Relaxed point defects in La2TiO5 (Pnma)

Each is one defect in a periodic cell, named by the atoms that it adds and removes. Nearby atoms may have rearranged, and its site needn't be the most stable one. Unless it was free, the lattice is the bulk crystal's, which may come from another functional.

One interstitial La atom (La25O60Ti12, charge +2, atomic moments summing to 0.8 μB), loosely relaxed in r2SCAN:
97
Lattice="-11.0384 0 0 0 0 -11.4307 0 -11.7866 0" pbc="T T T"
O -8.767 -10.93 -11.041
O -8.529 -6.889 -11.02
O -8.753 -2.837 -10.979
La -6.991 -8.812 -10.703
La -7.012 -4.923 -10.717
La -6.914 -0.994 -10.674
O -5.657 -10.785 -10.272
O -5.612 -6.873 -10.274
O -5.649 -2.97 -10.269
O -2.693 -10.846 -10.009
Ti -2.12 -8.82 -9.954
O -2.589 -6.874 -10.012
Ti -2.116 -4.92 -9.951
O -2.693 -2.909 -10.004
Ti -2.177 -0.979 -9.901
O -0.412 -8.85 -9.429
O -0.407 -4.896 -9.423
O -0.435 -1.006 -9.387
La -9.966 -6.88 -8.956
La -9.915 -10.722 -8.8
O -8.557 -8.811 -8.788
O -8.548 -4.957 -8.771
La -9.895 -3.045 -8.753
O -8.662 -0.98 -8.773
O -3.093 -8.842 -8.348
O -3.09 -4.911 -8.344
O -3.156 -0.983 -8.285
La -4.474 -10.788 -8.152
La -4.434 -6.875 -8.156
La -4.474 -2.967 -8.148
O -5.965 -0.982 -7.787
O -5.89 -8.817 -7.606
O -5.88 -4.941 -7.58
Ti -7.643 -0.981 -7.172
O -8.123 -10.786 -7.108
Ti -7.608 -8.8 -7.128
O -8.113 -6.883 -7.086
Ti -7.601 -4.962 -7.115
O -8.107 -2.966 -7.091
O -0.05 -6.879 -6.861
O -0.088 -10.783 -6.836
O -0.092 -2.962 -6.804
La -1.503 -0.982 -6.466
La -1.485 -8.824 -6.41
La -1.479 -4.924 -6.406
O -3.005 -10.77 -6.147
O -2.989 -6.874 -6.113
O -3.003 -2.976 -6.149
O -8.005 -8.825 -5.292
O -8.014 -4.938 -5.286
O -7.973 -0.973 -5.319
La -9.502 -10.804 -5.015
La -9.545 -6.878 -4.963
La -9.502 -2.943 -4.989
O -10.932 -0.967 -4.641
O -10.941 -8.864 -4.503
O -10.937 -4.899 -4.504
O -2.956 -0.98 -4.396
Ti -3.428 -10.746 -4.323
O -2.913 -8.826 -4.312
Ti -3.371 -6.868 -4.264
O -2.907 -4.918 -4.317
Ti -3.431 -3.003 -4.326
O -5.152 -10.785 -3.885
O -5.155 -2.968 -3.888
O -5.089 -6.874 -3.769
La -6.524 -8.82 -3.282
La -6.537 -4.931 -3.277
La -6.539 -0.986 -3.254
O -7.894 -10.786 -3.117
O -7.919 -6.888 -3.052
O -7.878 -2.946 -3.15
La -1.257 -0.981 -2.77
O -2.487 -10.783 -2.664
O -2.499 -2.958 -2.667
O -2.385 -6.868 -2.636
La -1.061 -8.843 -2.457
La -1.044 -4.88 -2.456
O -10.592 -10.934 -1.876
O -10.611 -6.874 -1.949
O -10.649 -2.778 -1.923
Ti -8.832 -10.689 -1.513
Ti -8.813 -3.047 -1.52
O -8.386 -8.847 -1.376
Ti -8.898 -6.861 -1.438
O -8.376 -4.936 -1.376
O -8.343 -0.937 -1.399
O -5.385 -8.853 -1.156
O -5.381 -4.899 -1.157
O -5.294 -0.983 -1.131
La -3.991 -10.769 -0.691
La -3.985 -6.868 -0.708
La -3.988 -2.986 -0.689
O -2.467 -8.85 -0.379
O -2.459 -4.897 -0.376
O -2.06 -0.996 -0.361
La -10.421 -1.112 -0.156

One interstitial Ti atom (La24O60Ti13, charge +4), loosely relaxed in r2SCAN:
97
Lattice="-11.0384 0 0 0 0 -11.4307 0 -11.7866 0" pbc="T T T"
O -8.591 -10.803 -11.081
O -8.592 -6.883 -11.081
La -7.018 -5.114 -10.968
La -7.019 -0.787 -10.969
O -8.592 -2.95 -10.875
La -7.038 -8.842 -10.763
O -5.65 -10.793 -10.321
O -5.649 -6.893 -10.319
O -1.938 -2.95 -10.165
O -2.66 -10.787 -10.016
Ti -2.119 -8.844 -9.975
O -2.659 -6.9 -10.016
Ti -2.208 -4.991 -9.983
Ti -2.208 -0.91 -9.983
O -6.113 -2.95 -9.697
O -0.396 -8.843 -9.449
La -10.754 -2.95 -9.353
O -0.532 -5.124 -9.266
O -0.531 -0.776 -9.269
Ti -7.772 -2.95 -8.963
La -9.961 -10.783 -8.934
La -9.961 -6.903 -8.933
O -8.587 -8.843 -8.791
O -8.464 -4.691 -8.722
O -8.462 -1.208 -8.724
O -3.347 -4.717 -8.56
O -3.345 -1.182 -8.56
O -3.077 -8.844 -8.35
La -4.442 -10.788 -8.198
La -4.441 -6.899 -8.195
O -5.914 -8.844 -7.653
La -4.716 -2.95 -7.568
Ti -7.625 -8.844 -7.163
O -7.314 -2.95 -7.163
O -8.122 -10.809 -7.146
O -8.122 -6.878 -7.146
O -5.756 -5.179 -7.094
O -11.021 -2.949 -7.056
O -5.756 -0.721 -7.094
Ti -7.523 -5.107 -6.992
Ti -7.523 -0.793 -6.992
O -0.033 -10.788 -6.863
O -0.033 -6.9 -6.862
La -1.454 -4.945 -6.493
La -1.456 -0.955 -6.494
La -1.492 -8.845 -6.447
O -2.966 -10.851 -6.17
O -2.965 -6.836 -6.17
O -2.885 -2.95 -6.125
O -8.045 -8.844 -5.336
O -8.114 -4.877 -5.294
O -8.115 -1.024 -5.294
La -9.609 -10.78 -4.953
La -9.609 -6.907 -4.952
La -9.655 -2.95 -4.946
O -10.969 -8.843 -4.564
O -11.005 -4.883 -4.616
O -11.005 -1.016 -4.616
O -2.927 -8.844 -4.367
Ti -3.38 -10.819 -4.314
Ti -3.38 -6.872 -4.314
O -2.877 -4.896 -4.321
Ti -3.342 -2.952 -4.283
O -2.877 -1.006 -4.322
O -5.108 -2.95 -4.024
O -5.088 -10.827 -3.781
O -5.088 -6.86 -3.781
La -6.527 -8.843 -3.319
La -6.526 -4.895 -3.327
La -6.527 -1.005 -3.328
O -7.886 -10.827 -3.09
O -7.887 -6.859 -3.09
O -7.935 -2.95 -3.106
O -2.428 -10.805 -2.67
O -2.429 -6.883 -2.67
O -2.472 -2.95 -2.576
La -1.09 -8.844 -2.504
La -1.089 -4.935 -2.516
La -1.088 -0.965 -2.516
O -10.598 -10.815 -2.164
O -10.599 -6.872 -2.164
O -10.577 -2.951 -2.075
Ti -8.929 -10.762 -1.539
O -8.49 -8.843 -1.468
Ti -8.929 -6.923 -1.538
Ti -8.894 -2.951 -1.497
O -8.434 -4.888 -1.432
O -8.435 -1.013 -1.432
O -5.453 -8.844 -1.2
O -5.405 -4.813 -1.191
O -5.404 -1.087 -1.193
La -4.003 -10.768 -0.761
La -4.003 -6.918 -0.76
La -3.879 -2.95 -0.727
O -2.498 -8.843 -0.403
O -2.563 -4.948 -0.405
O -2.563 -0.952 -0.405

One interstitial Ti atom (La24O60Ti13, charge +3, atomic moments summing to 0.9 μB), loosely relaxed in r2SCAN:
97
Lattice="-11.0384 0 0 0 0 -11.4307 0 -11.7866 0" pbc="T T T"
O -8.599 -10.798 -11.086
O -8.598 -6.888 -11.086
La -7.05 -5.098 -10.96
La -7.05 -0.8 -10.963
O -8.568 -2.95 -10.938
La -7.041 -8.844 -10.776
O -5.654 -10.797 -10.321
O -5.654 -6.889 -10.321
O -1.932 -2.95 -10.159
O -2.666 -10.792 -10.014
Ti -2.118 -8.844 -9.973
O -2.665 -6.895 -10.013
Ti -2.192 -4.98 -9.977
Ti -2.192 -0.921 -9.978
O -5.997 -2.948 -9.721
O -0.401 -8.843 -9.441
La -10.711 -2.95 -9.36
O -0.512 -5.12 -9.284
O -0.512 -0.78 -9.286
Ti -7.669 -2.949 -8.965
La -9.935 -10.799 -8.923
La -9.935 -6.889 -8.923
O -8.573 -8.843 -8.804
O -8.507 -4.702 -8.73
O -8.506 -1.196 -8.73
O -3.306 -4.72 -8.531
O -3.305 -1.179 -8.53
O -3.085 -8.844 -8.354
La -4.447 -10.795 -8.198
La -4.448 -6.892 -8.199
O -5.907 -8.844 -7.644
La -4.702 -2.948 -7.549
Ti -7.623 -8.843 -7.163
O -5.764 -5.155 -7.151
O -8.129 -10.805 -7.145
O -8.128 -6.88 -7.145
O -11.029 -2.95 -7.071
O -5.764 -0.743 -7.15
Ti -7.539 -5.052 -7.026
O -7.402 -2.949 -7.041
Ti -7.539 -0.845 -7.026
O -0.037 -10.784 -6.857
O -0.037 -6.902 -6.857
La -1.5 -8.845 -6.451
La -1.451 -4.949 -6.489
La -1.449 -0.951 -6.488
O -2.972 -10.851 -6.167
O -2.972 -6.837 -6.167
O -2.865 -2.95 -6.112
O -8.044 -8.844 -5.329
O -8.112 -4.917 -5.283
O -8.114 -0.983 -5.284
La -9.591 -10.785 -4.961
La -9.589 -6.9 -4.961
La -9.584 -2.951 -5.026
O -10.979 -8.843 -4.569
O -10.993 -4.858 -4.616
O -10.992 -1.044 -4.615
O -2.933 -8.845 -4.362
Ti -3.381 -10.824 -4.312
Ti -3.381 -6.868 -4.312
O -2.877 -4.895 -4.319
Ti -3.348 -2.953 -4.277
O -2.877 -1.008 -4.319
O -5.12 -2.952 -4.058
O -5.091 -10.834 -3.787
O -5.091 -6.853 -3.788
La -6.533 -8.843 -3.32
La -6.552 -4.897 -3.326
La -6.553 -1.004 -3.327
O -7.885 -10.815 -3.095
O -7.884 -6.872 -3.094
O -7.951 -2.95 -3.105
O -2.432 -10.812 -2.666
O -2.431 -6.879 -2.666
O -2.497 -2.951 -2.564
La -1.094 -8.846 -2.507
La -1.088 -4.924 -2.524
La -1.087 -0.978 -2.524
O -10.609 -10.816 -2.155
O -10.61 -6.872 -2.155
O -10.616 -2.951 -1.96
Ti -8.934 -10.767 -1.543
O -8.482 -8.843 -1.466
Ti -8.934 -6.919 -1.543
O -8.442 -4.909 -1.453
Ti -8.903 -2.951 -1.477
O -8.442 -0.991 -1.454
O -5.448 -8.843 -1.204
O -5.416 -4.807 -1.187
O -5.415 -1.092 -1.189
La -4.012 -10.775 -0.751
La -4.009 -6.912 -0.752
La -3.898 -2.95 -0.688
O -2.503 -8.844 -0.402
O -2.569 -4.945 -0.399
O -2.569 -0.955 -0.399

O in place of one La atom (La23O61Ti12, charge +1, atomic moments summing to 1.7 μB), loosely relaxed in r2SCAN:
96
Lattice="-11.0384 0 0 0 0 -11.4307 0 -11.7866 0" pbc="T T T"
O -8.507 -10.809 -10.987
O -8.526 -6.874 -11.011
O -8.598 -2.973 -10.998
La -6.983 -8.812 -10.704
La -7.035 -4.927 -10.73
La -7.002 -1.013 -10.736
O -5.619 -10.821 -10.293
O -5.568 -6.848 -10.29
O -5.632 -2.974 -10.303
O -2.683 -10.829 -10.01
Ti -2.155 -8.887 -9.953
O -2.513 -6.884 -9.997
Ti -2.128 -4.905 -9.997
O -2.629 -2.921 -10.041
Ti -2.151 -0.989 -9.972
O -0.395 -4.854 -9.549
O -0.45 -8.986 -9.375
O -0.472 -0.947 -9.325
La -9.858 -10.828 -9.082
La -10.147 -6.903 -9.098
La -9.966 -2.968 -8.928
O -8.703 -8.8 -8.802
O -8.644 -1.002 -8.775
O -8.66 -5.06 -8.733
O -3.068 -4.902 -8.354
O -3.155 -0.997 -8.36
O -3.133 -8.843 -8.341
La -4.519 -10.803 -8.216
La -4.441 -6.857 -8.212
La -4.5 -2.984 -8.23
O -5.943 -8.808 -7.971
O -5.924 -4.905 -7.705
O -5.904 -1.035 -7.721
O -7.871 -10.798 -7.263
Ti -7.592 -8.934 -7.274
Ti -7.631 -4.866 -7.171
O -8.16 -3.023 -7.191
Ti -7.602 -0.922 -7.154
O -8.055 -6.91 -7.097
O -0.099 -6.836 -6.961
O -0.1 -2.886 -6.789
O -10.875 -10.94 -6.561
La -1.691 -1.102 -6.53
La -1.547 -8.735 -6.37
La -1.491 -4.903 -6.391
O -2.912 -10.817 -6.141
O -3.003 -6.857 -6.091
O -3.076 -2.965 -6.115
O -7.724 -8.543 -5.456
O -10.256 -11.205 -5.358
O -7.859 -1.149 -5.366
O -7.996 -4.912 -5.321
La -9.585 -6.899 -5.007
La -9.411 -3.004 -5.046
O -10.795 -0.502 -4.761
O -10.905 -4.892 -4.553
O -0.145 -8.5 -4.537
Ti -3.345 -10.783 -4.281
O -2.999 -8.85 -4.321
O -2.853 -4.899 -4.279
O -2.7 -1.022 -4.326
Ti -3.384 -6.879 -4.215
Ti -3.347 -2.965 -4.215
O -5.061 -10.852 -3.815
O -5.081 -6.853 -3.68
O -5.033 -2.94 -3.649
La -6.631 -0.949 -3.264
La -6.613 -8.862 -3.248
La -6.587 -4.93 -3.206
O -7.976 -6.89 -3.078
O -7.936 -2.961 -3.079
O -7.845 -10.791 -2.94
O -2.411 -10.795 -2.642
O -2.406 -6.889 -2.619
O -2.379 -2.937 -2.591
La -1.031 -4.912 -2.46
La -1.002 -8.837 -2.434
La -1.089 -0.936 -2.331
O -10.607 -2.88 -2.056
O -10.662 -6.848 -1.828
O -10.685 -10.819 -1.743
Ti -8.914 -10.764 -1.438
O -8.482 -8.826 -1.366
Ti -8.922 -6.862 -1.429
O -8.416 -4.912 -1.397
Ti -8.911 -2.914 -1.449
O -8.436 -1.014 -1.373
O -5.441 -8.833 -1.156
O -5.438 -4.92 -1.15
O -5.414 -0.988 -1.147
La -4.049 -10.799 -0.722
La -4.006 -6.879 -0.71
La -4.048 -2.958 -0.74
O -2.521 -8.858 -0.368
O -2.52 -4.912 -0.404
O -2.436 -0.961 -0.417

O in place of one La atom (La23O61Ti12, charge -1), loosely relaxed in r2SCAN:
96
Lattice="-11.0384 0 0 0 0 -11.4307 0 -11.7866 0" pbc="T T T"
O -8.519 -10.817 -10.975
O -8.478 -6.875 -11.011
O -8.535 -2.954 -11.019
La -7.004 -8.831 -10.714
La -7.013 -4.914 -10.723
La -7.006 -1.003 -10.711
O -5.618 -10.799 -10.274
O -5.57 -6.884 -10.289
O -5.593 -2.962 -10.314
O -2.619 -2.927 -10.05
O -2.691 -10.821 -10.024
Ti -2.134 -8.877 -9.959
O -2.578 -6.889 -10.021
Ti -2.123 -4.922 -10.01
Ti -2.153 -0.971 -9.99
O -0.397 -4.899 -9.581
O -0.423 -8.953 -9.422
O -0.464 -0.918 -9.397
La -9.851 -10.822 -8.959
La -9.997 -6.884 -8.999
La -9.986 -2.955 -8.973
O -8.656 -4.921 -8.873
O -8.654 -8.84 -8.779
O -8.647 -1.002 -8.788
O -3.058 -4.909 -8.357
O -3.144 -0.99 -8.365
O -3.094 -8.855 -8.334
La -4.519 -10.793 -8.195
La -4.422 -6.874 -8.212
La -4.472 -2.984 -8.238
O -5.896 -8.765 -7.767
O -5.958 -4.93 -7.792
O -5.904 -1.058 -7.816
O -7.805 -10.809 -7.288
Ti -7.592 -8.896 -7.166
O -8.204 -6.827 -7.193
Ti -7.67 -4.945 -7.24
O -8.238 -3.017 -7.199
Ti -7.581 -0.912 -7.178
O -0.132 -6.847 -6.953
O -0.154 -2.951 -6.869
O -10.995 -11.018 -6.644
La -1.665 -1.083 -6.495
La -1.498 -4.927 -6.393
La -1.519 -8.781 -6.336
O -3.001 -10.825 -6.133
O -3.023 -6.878 -6.096
O -3.098 -2.977 -6.113
O -7.824 -8.708 -5.373
O -7.955 -4.893 -5.352
O -7.744 -1.164 -5.382
O -10.846 -11.175 -5.163
La -9.496 -6.894 -5.074
La -9.415 -2.948 -5.117
O -10.866 -0.806 -4.78
O -10.894 -4.864 -4.56
O -0.165 -8.363 -4.504
Ti -3.383 -10.805 -4.272
O -2.998 -8.864 -4.311
O -2.864 -4.916 -4.287
O -2.812 -1.015 -4.324
Ti -3.393 -6.903 -4.23
Ti -3.376 -2.979 -4.229
O -5.094 -10.846 -3.783
O -5.103 -6.858 -3.72
O -5.06 -2.963 -3.646
La -6.655 -8.865 -3.28
La -6.645 -0.967 -3.257
La -6.62 -4.922 -3.221
O -8.005 -6.879 -3.072
O -7.985 -2.955 -3.088
O -7.822 -10.806 -2.876
O -2.42 -10.806 -2.641
O -2.422 -6.893 -2.619
O -2.374 -2.942 -2.627
La -1.03 -4.924 -2.48
La -1.007 -8.838 -2.446
La -1.077 -0.942 -2.42
O -10.657 -2.899 -1.927
O -10.692 -10.832 -1.771
O -10.69 -6.843 -1.725
Ti -8.929 -10.788 -1.406
O -8.52 -8.825 -1.363
Ti -8.934 -6.865 -1.408
O -8.424 -4.91 -1.393
Ti -8.929 -2.918 -1.439
O -8.456 -1.015 -1.372
O -5.454 -8.837 -1.163
O -5.437 -4.92 -1.169
O -5.424 -0.987 -1.141
La -4.035 -2.956 -0.754
La -4.054 -10.791 -0.723
La -4.022 -6.888 -0.724
O -2.517 -8.858 -0.378
O -2.521 -4.914 -0.417
O -2.458 -0.963 -0.432

O in place of one La atom (La23O61Ti12, charge -3), loosely relaxed in r2SCAN:
96
Lattice="-11.0384 0 0 0 0 -11.4307 0 -11.7866 0" pbc="T T T"
O -8.438 -10.803 -10.965
O -8.429 -6.878 -10.966
O -8.431 -2.943 -10.965
La -6.964 -4.911 -10.675
La -6.962 -0.987 -10.652
La -6.959 -8.833 -10.646
O -5.541 -10.805 -10.255
O -5.541 -6.86 -10.258
O -5.544 -2.958 -10.255
O -2.605 -10.804 -10.046
Ti -2.081 -8.854 -10.017
O -2.588 -6.865 -10.041
Ti -2.087 -4.913 -10.014
O -2.591 -2.955 -10.041
Ti -2.081 -0.977 -10.015
O -0.317 -8.81 -9.779
O -0.317 -1.017 -9.776
O -0.354 -4.911 -9.617
La -9.94 -10.803 -8.983
La -9.957 -6.876 -8.978
La -9.953 -2.947 -8.974
O -8.617 -4.913 -8.858
O -8.647 -8.856 -8.741
O -8.643 -0.964 -8.736
O -3.012 -8.818 -8.348
O -2.993 -4.909 -8.326
O -3.013 -1.002 -8.347
La -4.357 -10.803 -8.192
La -4.367 -6.866 -8.201
La -4.371 -2.95 -8.197
O -5.869 -8.776 -7.822
O -5.909 -4.91 -7.752
O -5.863 -1.038 -7.807
O -0.948 -10.802 -7.728
O -7.756 -10.8 -7.223
Ti -7.55 -8.91 -7.157
O -8.179 -6.82 -7.189
Ti -7.633 -4.909 -7.205
O -8.177 -3.01 -7.184
Ti -7.547 -0.894 -7.153
O -0.13 -6.878 -6.944
O -0.128 -2.946 -6.943
O -10.927 -10.804 -6.66
La -1.49 -8.828 -6.296
La -1.473 -4.911 -6.346
La -1.489 -0.993 -6.296
O -3.033 -6.877 -6.06
O -3.032 -2.946 -6.06
O -3.102 -10.802 -6.013
O -7.735 -8.699 -5.351
O -7.74 -1.124 -5.351
O -7.915 -4.915 -5.323
La -9.47 -6.912 -5.082
La -9.473 -2.913 -5.079
O -10.858 -4.915 -4.542
O -0.092 -8.424 -4.443
O -0.096 -1.403 -4.442
O -2.837 -4.912 -4.263
Ti -3.411 -10.806 -4.17
O -2.981 -8.835 -4.23
Ti -3.379 -6.895 -4.19
Ti -3.38 -2.93 -4.191
O -2.985 -0.988 -4.231
O -5.093 -10.805 -3.558
O -5.082 -6.843 -3.632
O -5.084 -2.981 -3.639
La -6.657 -8.856 -3.21
La -6.637 -4.912 -3.193
La -6.658 -0.966 -3.212
O -8.017 -6.868 -3.042
O -8.016 -2.955 -3.042
O -7.842 -10.804 -2.875
O -2.336 -10.805 -2.619
O -2.382 -6.874 -2.586
O -2.386 -2.95 -2.585
La -1.018 -4.911 -2.469
La -0.963 -8.831 -2.399
La -0.963 -0.992 -2.397
O -10.667 -10.803 -1.692
O -10.667 -6.822 -1.659
O -10.667 -3 -1.659
Ti -8.907 -10.8 -1.374
Ti -8.912 -6.872 -1.358
Ti -8.913 -2.947 -1.358
O -8.483 -8.81 -1.328
O -8.38 -4.91 -1.331
O -8.48 -1.012 -1.328
O -5.456 -8.821 -1.106
O -5.425 -4.909 -1.141
O -5.457 -1.002 -1.109
La -4.043 -10.806 -0.729
La -4.017 -6.875 -0.717
La -4.017 -2.945 -0.715
O -2.559 -8.844 -0.405
O -2.508 -4.91 -0.419
O -2.558 -0.978 -0.404

O in place of one La atom (La23O61Ti12, charge -5), loosely relaxed in r2SCAN:
96
Lattice="-11.0384 0 0 0 0 -11.4307 0 -11.7866 0" pbc="T T T"
O -8.415 -10.809 -11.015
O -8.43 -6.919 -10.975
O -8.43 -2.91 -10.977
La -6.968 -4.912 -10.714
La -6.964 -8.838 -10.63
La -6.97 -0.996 -10.631
O -5.52 -10.812 -10.26
O -5.541 -6.83 -10.304
O -5.538 -3.001 -10.305
O -1.867 -10.81 -10.111
Ti -2.06 -8.884 -10.064
O -2.608 -6.835 -10.058
O -2.607 -3 -10.06
Ti -2.058 -0.947 -10.066
Ti -2.054 -4.917 -10.039
O -0.289 -1.215 -9.853
O -0.29 -8.621 -9.847
O -0.314 -4.913 -9.653
La -10.376 -10.813 -9.329
La -9.919 -6.89 -8.954
La -9.915 -2.939 -8.957
O -8.563 -4.912 -8.884
O -8.733 -9.062 -8.603
O -8.735 -0.768 -8.606
O -3.062 -8.967 -8.472
O -3.061 -0.868 -8.475
La -4.294 -6.885 -8.254
O -2.932 -4.915 -8.331
La -4.293 -2.946 -8.253
La -4.711 -10.813 -8.022
O -5.914 -8.626 -7.997
O -5.918 -1.21 -7.997
O -5.848 -4.915 -7.774
O -0.396 -10.808 -7.339
Ti -7.519 -8.957 -7.188
O -8.121 -6.817 -7.234
Ti -7.571 -4.919 -7.247
O -8.12 -2.999 -7.232
Ti -7.528 -0.902 -7.188
O -7.087 -10.814 -7.122
O -0.095 -6.839 -6.973
O -0.091 -2.993 -6.974
La -1.463 -4.916 -6.362
La -1.463 -8.989 -6.245
La -1.465 -0.841 -6.246
O -3.437 -10.81 -6.099
O -3.035 -6.914 -6.1
O -3.036 -2.919 -6.101
O -7.771 -8.706 -5.388
O -7.876 -4.909 -5.368
O -7.773 -1.122 -5.383
La -9.451 -6.891 -5.124
La -9.453 -2.936 -5.119
O -1.338 -10.807 -4.555
O -10.825 -4.914 -4.553
O -0.145 -8.22 -4.467
O -0.143 -1.607 -4.471
O -2.81 -4.917 -4.308
Ti -3.295 -10.807 -4.211
O -3.107 -8.806 -4.218
Ti -3.392 -6.894 -4.236
Ti -3.394 -2.938 -4.237
O -3.107 -1.026 -4.217
O -5.115 -6.814 -3.712
O -5.114 -3.016 -3.709
O -5.04 -10.808 -3.394
La -6.63 -8.876 -3.263
La -6.628 -0.953 -3.263
La -6.643 -4.915 -3.214
O -8.019 -6.876 -3.066
O -8.017 -2.953 -3.066
O -7.855 -10.808 -2.94
O -2.406 -6.877 -2.614
O -2.406 -2.957 -2.615
La -1.058 -8.934 -2.543
La -1.015 -4.917 -2.496
La -1.056 -0.899 -2.549
O -2.512 -10.81 -2.391
O -10.674 -10.809 -1.662
O -10.673 -6.866 -1.68
O -10.67 -2.966 -1.683
Ti -8.897 -10.808 -1.41
O -8.484 -8.828 -1.369
Ti -8.926 -6.912 -1.383
Ti -8.923 -2.917 -1.385
O -8.483 -1.001 -1.369
O -8.405 -4.916 -1.345
O -5.43 -4.917 -1.18
O -5.542 -8.77 -1.12
O -5.541 -1.059 -1.119
La -4.192 -10.806 -0.885
La -4.009 -6.87 -0.731
La -4.012 -2.965 -0.734
O -2.479 -4.916 -0.454
O -2.692 -8.861 -0.374
O -2.694 -0.973 -0.375

O in place of one La atom (La23O61Ti12, charge +2, atomic moments summing to 0.9 μB), loosely relaxed in r2SCAN:
96
Lattice="-11.0384 0 0 0 0 -11.4307 0 -11.7866 0" pbc="T T T"
O -8.546 -6.949 -11.06
O -8.517 -10.801 -10.971
O -8.587 -2.96 -11.023
La -6.914 -8.826 -10.674
La -7.018 -4.93 -10.715
La -6.984 -1.019 -10.689
O -5.606 -10.826 -10.296
O -5.567 -6.847 -10.29
O -5.644 -2.988 -10.293
O -2.684 -10.834 -10.002
O -2.522 -6.886 -9.996
Ti -2.121 -4.907 -9.995
O -2.628 -2.925 -10.042
Ti -2.147 -1 -9.966
Ti -2.162 -8.894 -9.938
O -0.392 -4.864 -9.529
O -0.464 -8.991 -9.33
O -0.474 -0.956 -9.3
La -10.15 -6.918 -9.069
La -9.865 -10.829 -9.043
La -9.955 -2.974 -8.93
O -8.694 -8.803 -8.816
O -8.646 -5.074 -8.751
O -8.651 -1.003 -8.758
O -3.065 -4.902 -8.357
O -3.16 -1.003 -8.363
O -3.144 -8.846 -8.332
La -4.51 -10.81 -8.204
La -4.43 -6.855 -8.198
La -4.497 -2.988 -8.213
O -5.959 -8.808 -8.014
O -5.921 -1.035 -7.77
O -5.928 -4.916 -7.708
Ti -7.596 -8.929 -7.286
O -7.877 -10.794 -7.25
Ti -7.633 -4.874 -7.166
O -8.164 -3.03 -7.175
Ti -7.6 -0.915 -7.15
O -8.066 -6.915 -7.092
O -0.071 -6.846 -6.934
O -0.079 -2.89 -6.788
O -10.864 -10.946 -6.543
La -1.677 -1.113 -6.545
La -1.538 -8.735 -6.38
La -1.473 -4.903 -6.396
O -2.879 -10.819 -6.153
O -2.968 -6.852 -6.106
O -3.075 -2.968 -6.124
O -7.7 -8.529 -5.463
O -10.256 -11.2 -5.331
O -7.997 -4.938 -5.304
O -7.847 -1.128 -5.35
La -9.595 -6.924 -4.968
La -9.396 -3.014 -5.042
O -10.783 -0.512 -4.75
O -10.891 -4.892 -4.559
O -0.18 -8.523 -4.516
Ti -3.344 -10.792 -4.309
O -3.112 -8.85 -4.344
O -2.848 -4.884 -4.288
O -2.701 -1.025 -4.34
Ti -3.359 -6.845 -4.239
Ti -3.376 -2.935 -4.23
O -5.082 -10.909 -3.894
O -5.068 -6.775 -3.732
O -5.072 -2.902 -3.678
La -6.362 -8.831 -3.415
La -6.568 -4.911 -3.224
La -6.655 -0.914 -3.247
O -7.934 -2.942 -3.055
O -7.905 -6.986 -3.018
O -7.799 -10.595 -2.782
O -2.423 -10.786 -2.662
O -2.398 -6.903 -2.633
O -2.418 -2.931 -2.597
La -1.056 -4.896 -2.479
La -0.992 -8.852 -2.405
La -1.117 -0.946 -2.35
O -10.624 -2.886 -2.058
O -10.64 -6.81 -1.954
O -10.724 -10.87 -1.706
Ti -8.922 -6.767 -1.465
Ti -8.935 -2.924 -1.455
Ti -8.961 -10.896 -1.377
O -8.446 -4.901 -1.413
O -8.47 -0.987 -1.395
O -8.642 -8.829 -1.286
O -5.444 -8.827 -1.198
O -5.454 -4.912 -1.156
O -5.442 -0.987 -1.14
La -4.03 -10.807 -0.711
La -3.994 -6.871 -0.715
La -4.051 -2.958 -0.737
O -2.515 -8.857 -0.362
O -2.519 -4.914 -0.404
O -2.451 -0.965 -0.415
